Relaxed structures: Ca3CuN2O

In Ca3CuN2O, a fraction x of the O atoms was replaced by S. Every composition used one cell of 14 atoms with 2 of these sites, and the atoms and the lattice relaxed.

Ca6Cu2N4SO (I4/mmm), relaxed in PBEsol:
{"group": "I4/mmm", "cell": {"a": 5.085, "c": 17.251}, "sites": [["Ca", "4c", 0, 0.5, 0], ["Ca", "4e", 0, 0, 0.153], ["Ca", "4e", 0, 0, 0.3675], ["Cu", "4d", 0, 0.5, 0.25], ["N", "8g", 0, 0.5, 0.1462], ["O", "2b", 0, 0, 0.5], ["S", "2a", 0, 0, 0]]}

Ca3CuN2S (P4/mmm), spin-polarized, relaxed in r2SCAN:
{"group": "P4/mmm", "cell": {"a": 3.726, "c": 8.999}, "sites": [["Ca", "1a", 0, 0, 0], ["Ca", "2h", 0.5, 0.5, 0.299], ["Cu", "1b", 0, 0, 0.5], ["N", "2g", 0, 0, 0.3008], ["S", "1c", 0.5, 0.5, 0]]}

Ca3CuN2S (P4/mmm), spin-polarized, relaxed in PBEsol:
{"group": "P4/mmm", "cell": {"a": 3.687, "c": 8.926}, "sites": [["Ca", "1a", 0, 0, 0], ["Ca", "2h", 0.5, 0.5, 0.2984], ["Cu", "1b", 0, 0, 0.5], ["N", "2g", 0, 0, 0.2994], ["S", "1c", 0.5, 0.5, 0]]}
